Relaxed structures: amorphous Bi53Nb38Ti9 oxide

A learned potential made each cell by melting and quenching, and DFT then relaxed it at 0 K.

A cell of the glass, with its volume free (Bi19Nb13O67Ti3), relaxed in r2SCAN+rVV10:
102
Lattice="11.4865 0 0 0 11.4865 0 0 0 11.4865" pbc="T T T"
O 2.819 2.027 0.223
O 11.475 2.636 0.303
O 5.699 1.421 0.424
O 11.249 11.273 0.383
Bi 5.968 3.683 0.813
O 9.093 1.821 0.893
O 11.081 5.423 0.913
O 8.345 6.691 0.917
O 1.941 7.302 0.896
Bi 1.85 3.656 1.135
Bi 7.505 0.427 1.236
O 9.216 9.797 1.292
Bi 2.054 9.61 1.391
Nb 10.88 1.183 1.529
O 4.098 4.146 1.655
O 6.071 8.733 1.678
Nb 7.848 8.411 1.803
Bi 4.049 6.498 1.952
O 1.174 1.337 2.244
Bi 9.623 5.708 2.617
O 3.129 11.132 2.556
O 6.912 1.975 2.697
O 10.095 7.779 2.734
O 3.424 8.539 2.703
O 0.611 9.672 2.947
O 10.134 0.177 3.01
O 10.862 3.028 3.214
Nb 10.226 9.663 3.175
O 7.747 7.038 3.356
O 8.049 9.657 3.385
O 2.724 5.861 3.49
Bi 4.857 9.866 3.531
Nb 2.44 1.042 3.631
O 5.415 5.757 3.602
O 2.055 3.036 3.962
O 4.205 1.541 4.08
Ti 6.026 1.642 4.213
O 11.174 5.495 4.226
Nb 0.372 3.72 4.575
Bi 3.83 4.534 4.835
Nb 6.668 6.559 4.842
O 5.989 8.448 4.759
O 10.031 9.605 5.029
O 6.653 0.184 5.104
O 6.157 3.177 5.097
Bi 1.185 6.957 5.113
O 1.666 0.446 5.152
O 3.551 9.816 5.303
O 8.044 5.245 5.376
Bi 7.645 9.752 5.627
Bi 8.284 3.028 5.764
O 1.777 4.995 5.823
O 11.219 2.755 6.036
Bi 11.226 11.439 6.034
O 5.003 6.113 6.103
O 7.234 7.398 6.603
O 11.149 6.852 6.727
O 0.758 9.674 6.771
Ti 3.013 9.355 6.904
O 2.192 7.688 7.093
O 9.171 1.135 7.188
Bi 4.213 1.198 7.372
Bi 9.048 6.155 7.42
O 6.949 2.354 7.453
O 9.289 3.864 7.495
O 4.514 3.407 7.614
O 4.695 8.757 7.651
Nb 5.303 6.964 7.817
O 0.37 0.971 7.872
Ti 10.662 2.516 7.933
O 2.902 10.86 7.995
Nb 0.233 8.282 8.059
O 7.417 10.766 8.061
O 6.615 5.311 8.348
O 9.928 8.437 8.457
Nb 7.924 1.114 8.7
Bi 2.072 4.971 8.727
Nb 5.99 3.62 8.769
O 3.987 6.178 8.8
O 5.554 0.957 9.066
O 3.029 1.769 9.064
O 11.424 3.673 9.077
O 6.567 7.744 9.178
O 0.806 6.701 9.312
Bi 1.505 0.102 9.522
O 9.725 1.693 9.48
O 0.727 9.483 9.491
Bi 6.237 9.975 9.683
O 7.45 2.781 9.844
O 8.952 5.859 9.783
O 4.916 3.427 10.368
O 7.784 11.469 10.464
Nb 7.536 6.731 10.577
Bi 9.905 9.779 10.628
Nb 4.193 1.315 10.706
Bi 9.756 3.459 10.746
O 3.737 11.03 10.811
O 1.889 4.984 10.881
O 7.781 8.699 11.081
O 6.177 5.696 11.209
Nb 0.587 6.617 11.334
O 10.923 8.042 11.37

A cell of the glass, with its volume free (Bi17Nb13O64Ti3), relaxed in r2SCAN+rVV10:
97
Lattice="11.2857 0 0 0 11.2857 0 0 0 11.2857" pbc="T T T"
O 0.713 7.28 0.011
O 3.666 7.968 0.205
O 3.188 10.894 0.304
O 2.695 2.315 0.672
Nb 4.524 9.447 0.803
O 10.684 4.604 1.05
Bi 10.042 8.256 0.95
Bi 1.29 5.667 1.207
O 5.115 1.001 1.398
O 1.224 0.412 1.533
O 6.061 8.776 1.548
O 9.18 10.77 1.531
Ti 3.282 0.932 1.692
O 8.205 4.681 1.709
Bi 6.127 2.785 1.933
Bi 11.075 2.22 1.979
O 8.636 7.302 2.274
O 3.668 10.092 2.626
O 7.772 1.544 2.869
O 1.494 3.075 2.894
O 11.108 6.47 2.874
Nb 9.505 5.435 3.005
Ti 8.703 0.052 3.175
Bi 0.482 10.192 3.221
O 4.55 3.476 3.253
Bi 6.923 7.965 3.394
O 3.316 1.214 3.52
O 7.225 10.189 3.526
O 10.527 0.762 3.591
O 10.183 3.784 3.68
O 9.765 9.619 4.063
Nb 2.896 3.231 4.153
O 2.652 5.069 4.371
O 8.395 5.809 4.441
Nb 3.727 10.759 4.426
O 5.094 9.137 4.662
O 1.783 11.03 4.691
O 1.181 8.661 4.942
O 5.243 0.425 5.042
Ti 6.587 10.496 5.362
Bi 1.348 6.408 5.473
O 7.659 8.718 5.487
O 1.093 2.728 5.703
Bi 10.284 2.762 5.701
O 8.132 0.181 5.891
O 3.485 2.661 5.935
Nb 9.44 9.182 5.903
O 3.322 7.187 6.042
O 5.957 6.798 6.246
O 3.409 9.938 6.26
Nb 4.802 8.242 6.438
O 10.913 10.422 6.372
O 9.956 7.545 6.518
Nb 1.385 9.819 6.474
O 10.303 4.686 6.714
Bi 8.045 5.802 6.657
Bi 4.367 4.945 6.928
O 5.947 9.874 6.992
O 1.895 0.458 7.196
O 6.52 4.208 7.225
O 2.042 5.113 7.179
Nb 2.144 2.245 7.368
O 1.209 8.34 7.622
O 10.295 1.249 7.752
O 8.813 9.798 7.777
Nb 8.401 0.467 7.861
O 8.383 2.491 8.219
O 0.661 3.056 8.415
O 3.695 3.211 8.369
Bi 0.325 5.203 8.442
O 4.378 8.484 8.392
O 7.688 7.207 8.498
Bi 4.501 10.707 8.65
O 6.753 0.549 8.707
O 4.7 5.795 8.888
Bi 6.49 3.123 9.054
Bi 9.498 8.184 9.073
Nb 10.157 2.213 9.44
O 2.424 10.03 9.413
O 2.506 1.43 9.498
Bi 2.424 7.882 9.496
O 10.074 4.174 9.628
O 9.196 0.356 9.722
Bi 6.168 6.8 9.963
O 7.27 4.887 10.194
Nb 3.133 3.216 10.318
O 1.956 4.683 10.467
O 5.465 10.005 10.506
Nb 1.432 0.037 10.739
O 0.134 1.577 10.676
O 0.189 10.055 10.71
O 8.448 9.066 10.753
O 9.304 6.552 10.905
O 8.757 2.679 10.969
O 4.805 3.525 10.976
Nb 8.963 4.658 11.217
Bi 7.739 11.044 11.183

A cell of the glass, with its volume free (Bi19Nb13O67Ti3), relaxed in r2SCAN+rVV10:
102
Lattice="11.4711 0 0 0 11.4711 0 0 0 11.4711" pbc="T T T"
O 0.314 2.407 0.214
Nb 1.268 0.626 0.308
O 2.449 5.496 0.263
Nb 9.15 8.286 0.289
O 7.657 7.171 0.782
O 10.81 7.794 0.784
Nb 10.114 3.539 1.039
O 2.773 1.138 1.091
Bi 3.36 3.582 1.078
Bi 6.744 5.276 1.068
O 4.684 8.577 1.137
O 6.84 1.761 1.524
O 0.138 11.35 1.638
O 8.771 4.607 1.714
O 0.057 4.534 1.82
Bi 3.063 7.126 1.8
Bi 8.699 11.437 1.772
O 4.374 5.316 2.092
O 8.751 9.161 2.153
O 9.811 2.257 2.499
Bi 6.552 8.586 2.533
O 6.807 10.873 2.86
O 2.208 3.435 3.206
O 6.646 6.284 3.232
O 1.286 6.511 3.201
Bi 5.697 1.354 3.281
O 5.823 3.651 3.548
Nb 0.881 4.672 3.561
Bi 10.692 8.91 3.563
Bi 0.13 0.822 3.707
O 9.632 11.144 3.772
O 2.348 8.837 3.888
O 2.467 0.36 4.05
O 3.789 6.713 4.005
Bi 8.6 3.363 4.134
Nb 5.204 5.332 4.145
O 7.465 1.492 4.393
O 10.853 4.009 4.411
O 6.673 8.64 4.739
O 0.374 10.39 4.852
Nb 2.05 7.283 5.007
Ti 2.402 10.338 5.051
O 0.079 7.565 5.188
O 9.216 8.824 5.161
Bi 7.909 10.76 5.173
O 9.024 5.991 5.319
O 1.588 5.307 5.469
O 4.107 4.363 5.597
O 4.204 10.135 5.646
Bi 2.68 2.082 5.686
Nb 7.606 7.272 5.654
O 6.209 5.975 5.752
O 0.324 1.67 5.969
O 9.282 2.644 6.106
O 4.729 1.387 6.319
O 1.855 8.78 6.445
O 3.312 6.896 6.501
Bi 10.498 5.162 6.577
O 2.353 0.082 6.738
O 9.249 11.383 6.844
Bi 11.026 8.983 6.873
Ti 3.145 5.002 6.982
Nb 10.332 1.422 7.082
Nb 4.53 11.186 7.187
O 7.695 7.909 7.352
O 2.435 3.341 7.578
O 10.874 6.943 7.755
O 6.19 10.719 7.807
O 8.837 4.82 8.018
Nb 2.839 7.976 8.11
O 0.088 11.362 8.088
O 4.419 5.098 8.37
O 4.694 7.852 8.422
O 3.312 9.882 8.391
O 2.087 6.129 8.601
O 10.342 2.491 8.683
O 3.703 0.709 8.814
O 1.01 8.835 8.812
Nb 1.79 11.188 8.798
Bi 4.526 2.777 8.877
Bi 6.422 6.612 8.947
O 7.343 2.438 9.22
Bi 7.901 10.068 9.218
Nb 8.733 3.783 9.523
Bi 0.795 3.382 9.691
O 1.437 1.36 9.778
Bi 0.028 7.172 9.833
O 9.447 7.949 9.876
Ti 3.423 5.784 10.125
O 6.637 8.567 10.093
O 3.059 3.726 10.21
O 3.002 7.734 10.267
O 7.565 4.918 10.418
Bi 4.567 9.297 10.608
O 6.701 11.461 10.584
O 10.275 4.416 10.653
O 1.816 10.596 10.687
O 5.085 6.068 10.751
Nb 6.923 1.756 11.049
O 5.286 2.687 11.033
O 8.956 10.144 11.245
O 8.786 2.402 11.31

A cell of the glass, with its volume free (Bi17Nb13O64Ti3), relaxed in r2SCAN+rVV10:
97
Lattice="11.425 0 0 0 11.425 0 0 0 11.425" pbc="T T T"
O 7.941 5.643 0.023
Bi 4.815 6.674 0.014
Nb 10.786 0.584 0.155
Bi 1.83 9.799 0.284
O 0.851 5.253 0.462
O 6.345 10.517 0.525
O 0.481 2.178 0.645
O 5.44 4.758 0.753
O 5.166 1.61 1.13
O 7.772 3.131 1.06
O 8.013 8.726 1.126
O 10.054 7.063 1.191
O 11.294 10.465 1.367
Bi 9.952 3.618 1.54
Bi 7.162 1.05 1.634
O 9.719 1.387 1.691
O 1.756 7.898 1.737
O 6.207 7.175 1.768
Nb 6.084 9.195 1.822
Ti 1.501 6.073 1.921
Nb 8.286 6.706 1.892
O 4.143 9.216 1.876
O 3.043 5.22 2.416
O 8.633 5.056 2.705
Bi 10.838 8.87 2.833
O 0.417 5.741 3.293
Ti 2.87 8.828 3.261
O 6.549 10.051 3.329
O 10.901 3.196 3.49
O 8.525 7.608 3.499
O 1.327 9.666 3.659
O 9.433 10.313 3.668
Bi 10.488 0.775 3.882
O 3.325 7.223 4.009
O 8.647 1.701 4.334
O 5.221 4.509 4.346
Nb 3.591 5.252 4.326
Nb 0.259 4.333 4.738
O 3.862 9.498 4.696
O 2.156 4.062 4.87
O 6.016 1.115 5.006
O 5.964 7.352 4.986
Bi 7.905 9.314 5.031
Bi 7.238 5.339 5.188
O 10.988 6.007 5.577
Bi 4.231 0.109 5.751
Nb 7.599 1.512 5.921
Nb 4.481 7.952 5.856
O 10.052 8.903 5.989
O 11.147 0.227 6.056
O 3.655 6.114 6.088
O 8.315 3.554 6.243
O 8.16 11.211 6.169
O 11.271 3.521 6.33
O 8.312 6.975 6.46
O 5.446 9.933 6.464
Nb 10.155 7.028 6.826
O 6.23 5.171 7.12
Nb 10.949 10.213 7.149
O 3.043 8.503 7.245
O 6.051 2.265 7.289
O 5.492 7.756 7.666
Bi 1.915 4.813 7.793
O 3.78 0.254 7.931
O 8.399 1.546 7.914
O 3.71 3.726 7.912
O 0.055 8.075 7.861
O 1.241 10.28 8.021
Bi 9.482 3.538 8.058
Nb 5.558 3.721 8.221
O 10.005 5.805 8.254
O 9.881 10.743 8.487
Bi 1.849 0.963 8.649
Bi 7.077 6.641 8.691
Nb 1.899 8.363 8.69
Bi 5.153 9.673 8.656
O 2.154 6.528 9.078
O 7.567 4.074 9.211
O 7.299 10.39 9.262
O 1.245 3.559 9.389
Nb 8.495 0.493 9.47
O 5.525 5.535 9.722
O 9.044 8.134 9.948
O 3.117 9.188 9.921
O 5.374 2.996 10.057
O 9.986 1.622 10.154
O 6.258 8.149 10.445
O 0.761 11.359 10.449
O 2.892 1.413 10.473
Bi 10.704 6.826 10.543
O 0.671 8.476 10.498
Bi 5.022 0.933 10.598
O 7.336 1.32 10.743
Ti 7.953 9.256 10.791
O 9.185 10.789 11.082
Nb 6.835 4.119 11.151
Bi 2.119 3.33 11.319

A cell of the glass, with its volume free (Bi19Nb13O67Ti3), relaxed in r2SCAN+rVV10:
102
Lattice="11.6801 0 0 0 11.6801 0 0 0 11.6801" pbc="T T T"
O 8.615 3.288 0.119
Nb 1.818 10.008 0.429
O 6.78 0.9 0.608
O 7.401 9.704 0.55
O 1.084 8.293 0.696
Bi 10.759 7.185 0.84
O 2.285 0.247 0.96
O 0.613 5.629 0.999
O 0.884 2.766 1.145
Nb 2.611 2.045 1.231
O 6.346 3.379 1.261
O 3.322 4.46 1.307
Bi 10.39 1.299 1.491
O 7.12 5.969 1.451
O 9.771 5.242 1.749
Bi 2.401 6.541 1.714
O 5.016 10.926 1.686
Nb 8.123 4.366 1.793
O 4.941 7.927 1.884
Nb 7.159 11.245 1.851
O 8.991 11.458 1.975
O 2.562 9.727 2.304
Ti 6.795 7.527 2.455
O 8.71 7.855 2.478
O 9.234 2.638 2.737
O 3.644 2.151 2.778
Nb 4.366 9.584 2.751
Bi 4.797 3.936 2.984
O 6.71 9.471 2.957
O 10.827 9.565 3.004
O 11.625 0.672 3.103
O 11.592 6.991 3.435
O 6.878 0.388 3.599
O 7.526 4.243 3.63
Nb 9.911 8.04 3.891
O 6.461 6.884 4.049
Bi 10.921 4.711 4.139
O 2.594 7.643 4.247
Nb 11.422 10.895 4.27
Bi 8.013 2.403 4.594
O 3.461 4.64 4.634
O 9.525 6.198 4.636
O 4.677 9.958 4.557
Bi 6.784 10.298 4.954
Nb 1.092 7.459 5.182
O 8.598 8.525 5.211
O 9.939 11.297 5.228
O 5.605 2.966 5.271
O 11.299 8.799 5.349
O 1.184 10.901 5.495
O 9.723 3.495 5.616
O 0.547 5.654 5.675
Bi 7.56 6.513 5.852
Nb 4.161 3.804 6.138
O 3.119 2.288 6.532
O 5.601 5.345 6.714
O 6.288 8.222 6.727
O 1.733 7.874 6.918
Bi 9.941 9.707 7.102
O 5.861 10.995 7.068
Bi 4.114 6.934 7.215
O 2.908 5.073 7.365
Bi 1.956 10.251 7.387
O 0.458 3.315 7.549
Bi 9.99 2.838 7.71
O 10.067 7.46 7.827
Bi 5.885 1.596 7.869
O 7.527 3.481 7.899
Bi 0.846 5.381 7.941
O 9.928 0.148 8.134
Nb 6.105 9.532 8.09
O 4.818 3.448 8.237
O 0.075 9.858 8.332
O 1.199 0.408 8.389
Bi 2.332 2.206 8.525
Ti 6.367 4.664 8.549
O 8.022 9.435 8.516
O 10.042 4.774 8.641
O 7.588 6.167 8.653
O 4.412 8.84 8.686
O 4.093 0.656 8.796
O 4.79 6.257 9.199
Nb 9.369 6.505 9.175
Nb 11.204 -0.001 9.482
O 6.452 1.461 9.931
O 11.223 1.736 10.029
O 6.259 10.217 9.995
O 1.597 4.411 10.052
O 6.303 4.171 10.364
Nb 8.189 9.682 10.539
O 10.73 6.192 10.603
O 8.84 7.922 10.581
O 9.568 10.863 10.58
Bi 3.745 4.606 10.703
Bi 4.785 7.943 10.733
Bi 4.83 0.201 10.823
O 0.481 10.75 11.045
O 3.293 9.637 11.067
Ti 6.945 2.722 11.348
Bi 11.541 4.113 11.271
O 3.672 2.255 11.361
O 3.208 6.691 11.377

A cell of the glass, with its volume free (Bi17Nb13O64Ti3), relaxed in r2SCAN+rVV10:
97
Lattice="11.4016 0 0 0 11.4016 0 0 0 11.4016" pbc="T T T"
O 0.624 3.523 0.062
O 4.337 7.959 0.348
O 2.725 1.773 0.479
O 9.351 4.895 0.46
O 7.634 11.006 0.605
O 3.567 4.614 0.946
O 4.4 10.981 1.011
O 8.413 7.684 1.055
Nb 3.056 9.475 1.151
O 0.07 1.1 1.304
Bi 9.128 1.338 1.303
O 7.15 3.925 1.334
O 1.579 8.331 1.412
Ti 5.41 4.607 1.511
Bi 6.146 8.193 1.491
O 10.684 9.954 1.47
O 0.341 5.801 1.618
Bi 2.403 6.364 1.794
Bi 1.319 2.726 1.885
Bi 10.419 7.683 2.099
Nb 8.779 4.523 2.235
O 5.731 6.206 2.184
O 2.065 10.735 2.315
O 7.261 1.519 2.527
O 9.978 3.088 2.537
Nb 0.192 10.976 2.647
O 4.125 8.86 2.692
O 4.989 3.412 2.901
O 9.52 0.276 3.129
O 9.153 6.028 3.157
Bi 7.386 10.779 3.62
Nb 6.057 2.208 3.825
O 5.158 0.61 3.946
O 0.598 1.302 3.931
O 7.797 3.712 4.065
O 11.397 9.853 4.179
Bi 3.817 9.902 4.574
Bi 9.551 1.974 4.914
O 7.56 0.932 5.059
O 2.903 2.83 5.055
O 5.908 9.535 5.068
O 8.472 9.635 5.245
O 3.276 7.883 5.368
Nb 1.46 1.889 5.538
O 10.493 7.77 5.62
Ti 10.26 9.58 5.604
O 5.881 2.952 5.717
O 2.205 0.058 5.854
O 0.181 3.378 5.871
Bi 7.485 4.58 6.035
O 4.795 5.483 6.132
O 10.427 0.201 6.182
Nb 6.874 8.836 6.619
O 9.858 5.348 6.667
O 8.007 7.364 6.675
O 8.458 2.804 6.796
O 2.102 5.437 6.796
Nb 3.629 6.782 6.785
Bi 4.08 3.5 7.007
O 4.419 1.264 7.114
Nb 0.298 4.856 7.193
Ti 9.846 7.146 7.226
O 5.36 7.898 7.231
Bi 6.767 1.402 7.271
O 1.732 1.921 7.516
Nb 2.967 0.151 7.635
O 10.334 9.268 7.55
O 4.024 10.098 7.693
O 7.184 10.008 8.001
O 0.074 6.644 8.087
O 2.739 7.933 8.244
O 6.073 3.294 8.324
Bi 10.475 11.246 8.295
O 1.167 10.67 8.465
O 0.199 3.907 8.738
O 4.213 5.992 8.792
O 8.991 6.979 9.158
Bi 1.139 8.607 9.383
Bi 4.615 8.756 9.41
O 3.209 0.86 9.514
O 7.898 1.058 9.539
O 2.957 3.623 9.574
Bi 1.347 2.209 9.836
O 9.215 9.908 9.996
O 5.447 10.945 10.015
Bi 7.048 3.463 10.232
Nb 7.35 10.801 10.226
Nb 3.663 5.155 10.321
Nb 8.853 8.124 10.571
O 6.928 8.672 10.601
O 2.754 9.618 10.605
O 5.562 4.924 10.908
Bi 11.186 5.44 10.86
O 2.211 6.284 10.916
Nb 4.255 0.904 11.122
O 5.615 2.155 11.162
O 10.631 7.69 11.282
